Relaxed structures from a DFT study of these cases:
- an O vacancy near the interface of amorphous Al2O3 on amorphous InGa3Zn2O8
- an O vacancy with added N near the interface of amorphous Al2O3 on amorphous InGa3Zn2O8

They can include metastable forms and reference structures, such as a clean host or a free molecule. Learned potentials proposed many of the starting structures, and made any amorphous part.

A periodic cell (Al52Ga30In10NO157Zn20, charge +1), relaxed in r2SCAN:
270
Lattice="11 0 0 0 11 0 0 0 25.3497" pbc="T T T"
Ga 8.37 3.929 0.224
O 7.877 9.419 0.224
O 0.296 9.937 0.277
In 2.519 3.919 0.437
Zn 7.621 0.381 0.727
Zn 3.632 0.684 0.696
O 5.593 7.216 0.698
Ga 9.595 9.112 0.921
Ga 5.539 5.243 0.959
Ga 3.462 7.368 0.981
O 5.821 3.213 1.201
O 3.684 5.49 1.153
O 8.97 5.468 1.157
O 1.534 7.751 1.187
In 0.004 6.213 1.264
O 8.978 2.82 1.592
O 3.014 2.304 1.669
Zn 10.92 2.885 1.687
O 3.31 10.099 1.715
O 0.385 1.011 1.769
Zn 1.453 9.724 1.9
O 8.999 10.58 2.131
O 6.279 0.366 2.157
O 0.804 4.463 2.311
O 9.863 7.814 2.314
Ga 6.032 2.105 2.612
O 6 5.52 2.793
Zn 8.306 6.409 2.76
O 3.934 7.817 2.777
O 7.253 8.003 3.06
Ga 10.305 0.392 3.159
Zn 8.688 3.67 3.263
Ga 5.623 7.294 3.341
Ga 2.815 2.01 3.444
Ga 3.854 9.853 3.442
In 7.285 10.017 3.441
O 0.384 9.838 3.593
O 0.927 6.71 3.828
O 4.638 2.545 3.85
O 7.275 2.459 3.93
Zn 4.758 4.582 3.89
Ga 10.703 8.082 3.947
O 2.867 0.34 4.115
Ga 1.257 4.807 4.071
O 9.996 1.863 4.277
O 8.705 5.236 4.294
Zn 2.764 7.138 4.285
O 5.424 9.739 4.378
O 1.752 2.951 4.568
O 3.099 5.226 4.688
O 8.642 10.677 4.916
O 2.95 8.9 5.021
Zn 1.614 10.348 5.127
Ga 8.288 1.515 5.198
O 5.191 7.203 5.173
Ga 5.454 2.443 5.556
O 5.865 4.254 5.614
O 10.005 7.98 5.607
O 0.491 4.693 5.806
Zn 10.673 2.905 5.859
Ga 4.618 8.826 5.964
O 6.621 1.133 6.085
In 7.774 4.967 6.186
Zn 4.748 5.85 6.403
O 8.723 2.858 6.491
In 2.408 3.853 6.529
Zn 10.701 6.314 6.577
O 4.007 2.421 6.717
In 9.081 9.547 6.667
O 0.532 10.28 6.663
O 4.502 10.422 6.965
O 7.047 9.141 7.188
O 0.921 2.457 7.429
O 1.327 7.021 7.403
Ga 6.279 10.794 7.352
O 9.143 5.722 7.479
O 6.266 5.982 7.644
Zn 1.453 0.578 7.743
Ga 0.831 8.711 7.716
O 3.614 5.078 7.752
O 4.184 8.005 7.77
O 8.825 0.237 8.054
Ga 4.393 1.885 8.425
O 10.082 8.76 8.388
In 8.009 2.208 8.465
Ga 3.815 9.753 8.637
O 6.09 1.153 8.665
Zn 2.826 6.686 8.706
In 6.137 7.798 8.784
O 3.1 0.698 8.861
Ga 5.396 4.805 8.947
O 1.989 9.482 8.871
O 7.09 3.989 9.064
Ga 0.343 2.738 9.204
Zn 8.714 5.136 9.262
O 9.619 3.217 9.527
O 4.473 3.256 9.638
O 5.441 9.677 9.591
O 0.224 0.868 9.677
O 1.594 3.947 9.81
Ga 9.556 10.948 9.76
Ga 9.473 7.869 9.858
O 4.843 6.26 9.998
O 7.752 7.266 9.957
Zn 1.852 10.987 10.329
O 10.02 6.206 10.375
Zn 6.254 0.223 10.489
O 8.173 0.995 10.542
O 2.038 6.888 10.582
Ga 3.062 3.335 10.805
O 9.812 9.458 10.888
In 0.7 5.379 11.198
O 2.92 9.762 11.303
O 2.452 1.716 11.47
In 9.109 2.611 11.651
Ga 4.467 6.304 11.817
Zn 7.816 6.324 11.79
Ga 2.16 8.229 11.871
O 10.998 3.521 12.04
O 5.316 0.829 12.068
O 3.574 4.591 12.065
O 8.136 4.437 12.15
O 6.076 6.963 12.448
Zn 3.586 0.137 12.489
Ga 1.064 1.585 12.732
Ga 9.874 9.097 12.724
O 10.284 1.125 12.758
O 3.456 7.424 12.946
O 8.447 7.932 12.893
O 0.603 8.294 12.975
O 0.566 5.651 13.306
O 1.894 0.064 13.488
Ga 6.356 1.008 13.541
O 7.936 2.032 13.57
Ga 6.768 8.316 13.645
Zn 4.017 3.89 13.786
Al 0.152 4.037 13.83
Al 7.815 4.008 13.854
O 1.445 2.809 14.008
O 5.967 4.015 13.98
O 6.678 10.172 14.09
O 9.744 10.074 14.242
Al 0.615 7.059 14.311
Ga 9.526 1.003 14.522
O 9.538 3.838 14.544
O 7.653 5.601 14.799
Al 3.685 7.433 14.777
O 4.083 5.642 14.945
O 5.733 7.48 15.029
O 3.24 9.231 15.086
Al 1.919 10.456 15.12
Al 5.87 5.472 15.168
N 5.678 1.418 15.277
O 2.022 6.811 15.292
O 10.23 7.358 15.339
O 3.294 3.384 15.613
Al 9.829 9.109 15.743
Al 1.536 2.491 15.814
O 0.816 4.286 15.84
O 8.417 0.349 15.94
O 10.66 1.909 15.893
Al 2.515 5.131 15.85
Al 8.668 6.585 15.912
Al 6.66 10.901 15.935
O 8.153 8.375 16.017
O 2.34 0.904 16.055
O 0.555 9.732 16.073
Al 4.826 2.745 16.314
Al 9.941 3.612 16.358
O 5.609 9.658 16.494
O 5.817 4.202 16.597
Al 6.433 8.075 16.716
Al 3.96 9.298 16.706
O 8.207 2.929 16.924
O 9.164 5.196 16.955
O 4.121 7.596 17.025
O 7.005 6.383 17.149
Al 7.405 4.498 17.348
Al 8.276 1.279 17.454
O 2.634 5.29 17.604
O 2.898 10.153 17.709
O 4.362 1.909 17.799
O 1.666 2.575 17.789
Al 1.098 9.624 17.812
O 6.848 0.342 17.866
Al 2.71 0.972 17.932
Al 2.928 6.955 18.146
O 10.465 3.504 18.215
O 1.471 7.942 18.206
O 10.325 9.164 18.338
Al 1.31 4.336 18.397
O 6.846 8.51 18.426
O 0.991 0.262 18.609
O 9.5 0.917 18.632
Al 0.062 1.859 18.59
O 0.266 5.741 18.728
Al 7.383 6.879 18.913
Al 9.578 5.063 18.965
Al 10.847 7.471 18.997
O 7.634 4.772 19.103
O 9.117 6.88 19.085
Al 6.485 10.129 19.205
Al 9.542 10.313 19.438
Al 4.924 1.737 19.453
O 4.86 9.421 19.712
O 3.352 0.895 19.829
O 3.571 6.834 19.779
O 2.061 4.246 20.095
O 6.082 6.487 20.065
O 5.931 3.034 20.18
O 8.006 10.014 20.189
O 5.994 0.622 20.344
O 0.595 1.964 20.299
Al 1.08 0.214 20.509
Al 6.261 4.778 20.529
Al 5.03 7.856 20.618
O 2.064 9.689 20.562
O 9.875 4.721 20.707
O 0.224 7.518 20.739
Al 3.727 10.312 20.733
Al 3.052 5.543 20.837
O 10.485 10.476 20.875
Al 1.45 3.071 21.292
Al 6.701 1.872 21.442
O 4.475 4.709 21.459
Al 0.121 5.833 21.565
Al 1.76 8.169 21.567
O 6.335 8.553 21.702
O 8.354 2.413 21.944
O 1.894 6.311 21.919
O 3.677 8.329 21.855
Al 7.697 9.586 21.877
O 7.273 4.943 22.047
Al 8.942 4.257 22.159
O 1.181 0.42 22.3
O 2.829 2.5 22.291
O 0.562 4.053 22.417
O 4.069 10.974 22.434
Al 10.723 10.239 22.642
Al 4.259 3.464 22.692
O 9.18 9.094 22.737
O 7.191 0.165 22.765
O 5.728 2.481 22.826
O 9.86 6.047 22.808
Al 2.643 0.872 23.064
O 0.894 8.863 23.059
Al 8.562 1.439 23.444
O 5.084 6.482 23.413
Al 6.655 5.832 23.457
Al 4.305 8.013 23.466
Al 5.504 10.87 23.517
Al 9.33 7.51 23.567
O 10.052 0.538 23.879
O 9.339 3.749 23.935
Al 0.103 4.009 24.082
O 7.662 7.156 24.072
O 5.478 9.217 24.157
O 4.148 3.555 24.446
O 2.973 8.068 24.622
O 2.198 0.588 24.71
O 7.589 1.941 24.847
Al 5.779 2.632 24.768
O 6.705 4.624 24.821
Al 1.142 8.422 24.796
O 5.165 0.919 24.882
O 0.98 5.21 25.007
O 10.352 7.737 25.002
O 0.593 2.635 25.088
Al 6.658 8.25 25.083
Al 0.488 0.79 25.244

A periodic cell (Al52Ga30In10NO157Zn20, charge +1), relaxed in r2SCAN:
270
Lattice="11 0 0 0 11 0 0 0 25.3497" pbc="T T T"
Ga 8.355 3.89 0.216
O 7.859 9.377 0.223
O 0.275 9.899 0.278
In 2.498 3.895 0.424
Zn 7.564 0.335 0.718
Zn 3.588 0.676 0.684
O 5.585 7.172 0.693
Ga 9.576 9.088 0.929
Ga 5.525 5.219 0.963
Ga 3.412 7.325 1.013
O 8.929 5.454 1.147
O 5.769 3.193 1.203
O 3.666 5.455 1.168
In 10.964 6.181 1.248
O 1.497 7.719 1.204
O 8.976 2.813 1.598
O 2.971 2.289 1.675
Zn 10.922 2.863 1.691
O 3.282 10.096 1.726
O 0.351 0.98 1.759
Zn 1.429 9.71 1.9
O 8.975 10.554 2.13
O 6.261 0.352 2.177
O 0.766 4.463 2.331
O 9.85 7.79 2.328
Ga 6.026 2.095 2.615
O 5.991 5.51 2.798
Zn 8.283 6.404 2.752
O 3.919 7.809 2.782
O 7.233 8 3.064
Ga 10.277 0.375 3.16
Zn 8.689 3.679 3.255
Ga 5.608 7.284 3.342
Ga 3.84 9.862 3.448
Ga 2.805 2.01 3.455
In 7.275 10.011 3.462
O 0.367 9.828 3.6
O 4.631 2.537 3.859
O 7.274 2.465 3.925
Zn 4.749 4.568 3.888
O 0.932 6.714 3.882
Ga 10.694 8.071 3.96
O 2.851 0.343 4.13
Ga 1.251 4.812 4.084
O 10.005 1.863 4.273
O 8.715 5.244 4.287
Zn 2.772 7.141 4.317
O 5.408 9.757 4.391
O 1.748 2.957 4.582
O 3.103 5.223 4.696
O 8.656 10.686 4.909
O 2.945 8.911 5.038
Zn 1.592 10.343 5.131
Ga 8.298 1.53 5.192
O 5.173 7.225 5.175
Ga 5.465 2.447 5.561
O 5.881 4.258 5.609
O 10.028 8.002 5.642
O 0.508 4.699 5.835
Zn 10.701 2.896 5.859
Ga 4.611 8.856 5.978
O 6.639 1.141 6.086
In 7.798 4.972 6.18
Zn 4.776 5.848 6.385
O 8.741 2.877 6.481
In 2.426 3.857 6.544
Zn 10.738 6.331 6.593
O 4.033 2.437 6.74
In 9.12 9.584 6.68
O 0.552 10.297 6.695
O 4.529 10.451 6.993
O 7.087 9.165 7.199
O 0.947 2.456 7.438
Ga 6.31 10.815 7.373
O 9.158 5.756 7.467
O 1.32 7.055 7.485
O 6.295 6.008 7.621
O 3.641 5.1 7.742
Zn 1.502 0.587 7.773
O 4.212 8.048 7.783
Ga 0.85 8.753 7.78
O 8.854 0.269 8.041
Ga 4.441 1.917 8.452
In 8.038 2.224 8.463
O 10.108 8.894 8.492
O 6.129 1.175 8.68
Zn 2.893 6.726 8.698
Ga 3.859 9.792 8.679
In 6.184 7.825 8.768
O 3.145 0.74 8.902
Ga 5.432 4.832 8.933
O 2.026 9.534 8.91
O 7.125 4.02 9.052
Ga 0.368 2.745 9.215
Zn 8.785 5.143 9.248
O 9.643 3.232 9.507
O 5.498 9.701 9.614
O 0.254 0.875 9.696
O 4.505 3.3 9.656
Ga 9.603 10.911 9.74
O 1.634 3.962 9.791
O 4.867 6.304 9.95
Ga 9.514 7.912 9.928
O 7.799 7.282 9.95
O 10.117 6.239 10.315
Zn 1.912 0.062 10.382
Zn 6.312 0.234 10.546
O 8.223 0.99 10.525
O 2.168 6.945 10.625
Ga 3.09 3.35 10.82
O 9.79 9.479 10.99
In 0.793 5.424 11.146
O 3.015 9.833 11.324
O 2.443 1.773 11.525
In 9.136 2.566 11.641
Zn 7.83 6.304 11.718
Ga 4.416 6.369 11.749
Ga 2.219 8.322 11.9
O 5.323 1.06 11.98
O 10.988 3.534 11.954
O 3.513 4.68 12.044
O 8.253 4.474 12.124
O 6.076 6.885 12.391
Zn 3.705 0.198 12.525
O 10.302 1.092 12.826
Ga 1.083 1.572 12.812
Ga 9.853 9.105 12.839
O 8.518 7.814 12.949
O 3.505 7.484 12.977
O 0.645 8.345 12.982
O 0.635 5.654 13.263
Ga 6.147 1.891 13.377
O 1.988 0.091 13.499
Ga 6.749 8.212 13.519
O 8.026 2.14 13.584
O 6.007 3.739 13.576
Al 0.059 4.065 13.666
O 6.595 10.004 13.734
Zn 4.119 4.141 13.775
Al 7.837 4.098 13.81
O 1.288 2.873 14.069
Al 0.721 7.069 14.255
O 9.724 10.028 14.424
Ga 9.451 0.956 14.574
O 9.558 4.046 14.585
O 7.515 5.606 14.787
Al 3.761 7.511 14.814
O 4.216 5.716 15.012
N 5.487 1.387 15.074
O 5.788 7.614 15.079
O 3.394 9.318 15.077
Al 2.036 10.491 15.13
O 2.103 6.812 15.261
O 10.362 7.292 15.319
Al 6.498 10.836 15.266
O 3.275 3.465 15.514
Al 5.891 5.797 15.614
Al 8.803 6.497 15.712
Al 1.475 2.531 15.841
O 8.088 0.379 15.888
O 10.564 1.912 15.886
Al 2.559 5.155 15.881
Al 9.981 9.005 15.931
O 2.338 0.976 16.035
O 0.712 9.677 16.035
O 0.859 4.298 16.137
O 8.303 8.218 16.08
Al 4.773 2.724 16.191
Al 9.882 3.588 16.386
O 5.843 4.141 16.471
O 5.791 9.806 16.497
Al 6.63 8.22 16.723
Al 4.118 9.391 16.71
O 8.16 2.885 16.932
O 9.048 5.2 16.93
O 4.109 7.678 17.001
O 6.734 6.385 17.173
Al 7.373 4.427 17.346
Al 8.036 1.224 17.454
O 2.7 5.335 17.625
O 2.97 10.218 17.648
O 4.353 2.004 17.707
O 1.611 2.533 17.803
Al 1.209 9.636 17.765
Al 2.759 1.045 17.937
Al 2.958 7.005 18.146
O 10.265 9.119 18.101
O 10.375 3.471 18.223
Al 1.25 4.35 18.219
O 1.485 7.972 18.237
O 6.607 0.638 18.323
O 9.43 0.817 18.48
O 6.931 8.555 18.454
O 0.973 0.205 18.598
Al 10.996 1.81 18.555
O 0.198 5.747 18.595
Al 7.327 6.848 18.919
Al 10.828 7.453 18.934
Al 9.54 5.056 18.957
O 7.587 4.788 19.074
O 9.076 6.877 19.097
Al 5.211 1.58 19.22
Al 9.535 10.249 19.341
Al 6.466 10.089 19.355
O 3.474 0.941 19.69
O 4.831 9.356 19.686
O 3.555 6.825 19.78
O 1.943 4.253 20.023
O 6.046 2.924 20.139
O 6.051 6.457 20.095
O 8.035 10.07 20.232
O 0.535 1.887 20.273
Al 1.07 0.144 20.483
Al 6.231 4.71 20.515
O 5.798 0.472 20.624
O 2.2 9.738 20.599
O 9.849 4.703 20.685
O 0.264 7.494 20.672
Al 4.979 7.82 20.65
Al 3.875 10.489 20.691
Al 3.013 5.482 20.763
O 10.524 10.303 20.774
Al 1.39 3.047 21.218
O 4.437 4.613 21.378
Al 6.645 1.825 21.486
Al 0.113 5.804 21.542
Al 1.82 8.165 21.542
O 6.33 8.571 21.652
O 1.877 6.265 21.875
O 3.676 8.194 21.908
Al 7.693 9.582 21.905
O 8.326 2.343 21.971
O 7.258 4.882 22.03
Al 8.929 4.191 22.14
O 2.759 2.451 22.241
O 1.094 0.383 22.282
O 0.518 4.007 22.388
O 4 10.933 22.497
Al 10.707 10.175 22.6
Al 4.197 3.401 22.657
O 9.178 9.059 22.728
O 5.691 2.466 22.845
O 9.865 6.043 22.777
O 7.183 0.104 22.859
Al 2.56 0.831 23.047
O 0.894 8.814 23.04
Al 6.655 5.767 23.449
O 5.076 6.396 23.417
Al 8.522 1.364 23.467
Al 4.282 7.921 23.51
Al 5.456 10.817 23.542
Al 9.319 7.477 23.559
O 10.022 0.481 23.88
O 9.318 3.762 23.928
O 7.647 7.115 24.049
Al 0.084 3.979 24.063
O 5.457 9.149 24.153
O 4.088 3.505 24.419
O 2.15 0.564 24.704
O 2.947 8.01 24.651
Al 5.744 2.611 24.766
O 6.681 4.576 24.822
Al 1.118 8.387 24.792
O 5.162 0.88 24.911
O 7.574 1.927 24.867
O 0.96 5.178 24.997
O 10.331 7.705 25.002
O 0.553 2.606 25.081
Al 6.652 8.2 25.079
Al 0.439 0.758 25.234

A periodic cell (Al52Ga30In10NO157Zn20, charge +1), relaxed in r2SCAN:
270
Lattice="11 0 0 0 11 0 0 0 25.3497" pbc="T T T"
Ga 8.383 3.896 0.233
O 7.883 9.379 0.226
O 0.299 9.903 0.292
In 2.535 3.891 0.441
Zn 7.572 0.334 0.717
Zn 3.636 0.66 0.681
O 5.629 7.187 0.737
Ga 9.598 9.09 0.929
Ga 5.561 5.23 0.966
Ga 3.448 7.326 1.013
O 5.808 3.191 1.211
O 3.701 5.457 1.173
O 8.961 5.451 1.172
O 1.526 7.721 1.21
In 10.993 6.185 1.254
O 8.987 2.81 1.623
O 3.005 2.27 1.673
Zn 10.929 2.862 1.692
O 3.3 10.095 1.737
O 0.378 0.983 1.774
Zn 1.449 9.693 1.913
O 8.983 10.551 2.141
O 6.27 0.344 2.182
O 0.795 4.45 2.319
O 9.861 7.791 2.324
Ga 6.03 2.088 2.62
O 6.01 5.491 2.812
Zn 8.303 6.392 2.769
O 3.933 7.8 2.79
O 7.259 7.978 3.127
Ga 10.292 0.371 3.152
Zn 8.678 3.672 3.275
Ga 5.622 7.267 3.348
Ga 2.806 1.98 3.448
Ga 3.845 9.845 3.459
In 7.274 9.996 3.461
O 0.365 9.815 3.604
O 4.628 2.529 3.855
Zn 4.745 4.566 3.889
O 0.913 6.693 3.877
O 7.264 2.453 3.951
Ga 10.687 8.06 3.964
O 2.851 0.32 4.149
Ga 1.243 4.787 4.075
O 9.99 1.828 4.291
O 8.713 5.227 4.321
Zn 2.764 7.11 4.29
O 5.408 9.731 4.406
O 1.736 2.919 4.57
O 3.082 5.192 4.676
O 8.618 10.657 4.943
O 2.925 8.876 5.032
Zn 1.582 10.311 5.133
Ga 8.288 1.502 5.207
O 5.159 7.179 5.178
Ga 5.459 2.439 5.55
O 5.865 4.247 5.63
O 10.01 7.973 5.645
Zn 10.681 2.87 5.848
O 0.489 4.66 5.819
Ga 4.585 8.795 5.968
O 6.618 1.128 6.096
In 7.776 4.958 6.204
Zn 4.753 5.827 6.426
O 8.727 2.842 6.511
In 2.417 3.821 6.509
Zn 10.695 6.279 6.566
O 4.015 2.387 6.719
In 9.081 9.54 6.689
O 0.502 10.247 6.682
O 4.49 10.387 6.986
O 7.052 9.127 7.223
Ga 6.268 10.774 7.321
O 0.93 2.406 7.424
O 9.137 5.727 7.502
O 1.267 6.995 7.481
Zn 1.494 0.535 7.715
O 6.265 5.962 7.688
O 3.587 5.043 7.752
O 4.157 7.974 7.786
Ga 0.786 8.688 7.757
O 8.835 0.231 8.06
Ga 4.405 1.849 8.424
In 8.005 2.172 8.481
O 10.054 8.823 8.511
O 6.092 1.097 8.675
Zn 2.803 6.635 8.713
Ga 3.805 9.716 8.656
In 6.12 7.777 8.78
O 3.099 0.683 8.877
O 1.972 9.486 8.862
Ga 5.404 4.778 8.952
O 7.087 3.939 9.108
Ga 0.333 2.692 9.174
Zn 8.725 5.062 9.236
O 4.466 3.23 9.629
O 9.627 3.19 9.561
O 5.399 9.613 9.645
O 0.201 0.852 9.721
O 1.536 3.934 9.825
Ga 9.569 10.87 9.753
O 4.768 6.194 10.021
Ga 9.418 7.882 9.956
O 7.677 7.363 10.068
Zn 1.822 10.974 10.319
Zn 6.298 0.137 10.475
O 9.886 6.176 10.482
O 8.197 0.938 10.559
O 1.914 6.864 10.591
Ga 3.038 3.328 10.757
O 9.791 9.454 11.009
In 0.618 5.336 11.217
O 2.861 9.739 11.294
O 2.456 1.72 11.472
In 9.147 2.52 11.672
Zn 7.894 6.204 11.744
Ga 4.421 6.159 11.835
Ga 2.091 8.211 11.849
O 5.362 0.748 12.042
O 0.018 3.466 12.138
O 3.531 4.488 12.12
O 8.164 4.329 12.187
Zn 3.616 0.118 12.406
O 6.079 6.654 12.521
Ga 1.073 1.59 12.739
O 3.482 7.445 12.849
O 10.323 1.038 12.854
O 8.449 7.879 12.938
Ga 9.828 9.143 12.868
O 0.571 8.343 13.049
O 0.533 5.684 13.337
O 1.973 0.097 13.477
Ga 6.34 1.106 13.529
Ga 6.702 8.139 13.484
O 8.002 1.964 13.637
Zn 3.591 3.399 13.739
Al 7.932 3.958 13.896
Al 0.199 4.064 13.913
O 6.736 10.114 13.852
O 1.568 2.834 14.01
O 6.097 3.803 14.087
Al 0.587 7.093 14.355
N 5.317 2.546 14.452
O 9.648 10.046 14.493
Ga 9.54 1.015 14.619
O 9.573 3.817 14.592
Al 3.71 7.472 14.639
O 7.624 5.608 14.761
O 4.075 5.674 14.845
O 5.725 7.514 15.013
O 3.418 9.283 15.038
Al 5.833 5.498 15.065
Al 2.076 10.518 15.101
O 2.061 6.925 15.273
O 10.233 7.362 15.464
Al 7.333 10.039 15.512
O 3.164 3.544 15.764
O 0.786 4.35 15.794
Al 2.52 5.242 15.839
O 10.685 1.924 15.917
Al 1.549 2.558 15.873
Al 8.605 6.622 15.931
O 8.222 0.444 15.999
O 2.415 0.998 16.014
O 8.138 8.514 16.022
Al 10.051 9.08 16.046
O 0.765 9.722 16.017
Al 4.766 3.007 16.258
Al 9.911 3.615 16.406
O 5.857 9.779 16.438
O 5.796 4.402 16.584
Al 4.173 9.456 16.632
O 8.12 2.951 16.943
O 9.141 5.205 16.928
Al 6.251 8.034 16.903
O 7.102 6.479 17.173
O 4.359 7.768 17.177
Al 7.403 4.565 17.352
Al 8.057 1.307 17.537
O 4.504 1.973 17.611
O 2.676 5.423 17.591
O 3.038 10.248 17.602
Al 1.292 9.691 17.748
O 1.686 2.622 17.794
Al 2.849 1.077 17.897
O 10.303 9.182 18.039
O 10.449 3.499 18.203
Al 3.054 7.057 18.184
O 1.569 8.026 18.212
O 6.663 0.619 18.351
Al 1.379 4.394 18.399
O 9.486 0.889 18.513
Al 0.064 1.849 18.55
O 6.914 8.555 18.504
O 1.049 0.259 18.569
O 0.284 5.763 18.596
Al 9.62 5.091 18.948
Al 7.458 6.908 18.999
Al 10.943 7.468 18.956
O 7.676 4.846 19.095
O 9.195 6.938 19.094
Al 5.298 1.59 19.205
Al 9.584 10.3 19.339
Al 6.5 10.085 19.421
O 3.563 0.991 19.631
O 4.845 9.395 19.694
O 3.602 6.83 19.814
O 6.122 2.949 20.116
O 2.046 4.278 20.099
O 6.106 6.478 20.086
O 8.102 10.1 20.23
O 0.623 1.932 20.254
Al 1.122 0.183 20.483
Al 6.298 4.738 20.525
O 5.847 0.506 20.644
O 2.256 9.795 20.597
O 9.939 4.74 20.674
O 0.369 7.538 20.672
Al 5.051 7.87 20.667
Al 3.927 10.542 20.687
O 10.585 10.338 20.757
Al 3.091 5.532 20.87
Al 1.44 3.06 21.271
O 4.517 4.622 21.401
Al 6.706 1.862 21.492
Al 0.183 5.869 21.551
Al 1.882 8.194 21.558
O 6.403 8.609 21.622
O 3.726 8.22 21.913
Al 7.754 9.601 21.906
O 8.388 2.367 21.98
O 7.327 4.907 22.035
O 1.934 6.273 21.966
Al 9.019 4.247 22.151
O 1.131 0.435 22.278
O 2.817 2.467 22.263
O 0.529 3.998 22.413
O 4.045 10.964 22.494
Al 10.759 10.2 22.597
Al 4.258 3.417 22.678
O 9.239 9.075 22.722
O 9.9 6.067 22.761
O 7.238 0.115 22.868
O 5.752 2.489 22.853
O 0.953 8.86 23.049
Al 2.604 0.843 23.062
O 5.115 6.397 23.438
Al 8.568 1.377 23.473
Al 6.69 5.774 23.456
Al 4.316 7.912 23.515
Al 5.504 10.812 23.536
Al 9.351 7.492 23.56
O 10.068 0.491 23.882
O 9.356 3.796 23.954
Al 0.12 3.977 24.091
O 7.686 7.122 24.057
O 5.482 9.152 24.161
O 4.131 3.499 24.437
O 2.184 0.555 24.711
O 2.98 8.013 24.658
Al 5.79 2.613 24.776
O 6.717 4.583 24.834
Al 1.154 8.397 24.796
O 5.211 0.877 24.909
O 7.619 1.934 24.876
O 0.999 5.178 25.014
O 10.369 7.71 24.997
O 0.586 2.601 25.098
Al 6.673 8.198 25.082
Al 0.475 0.755 25.245
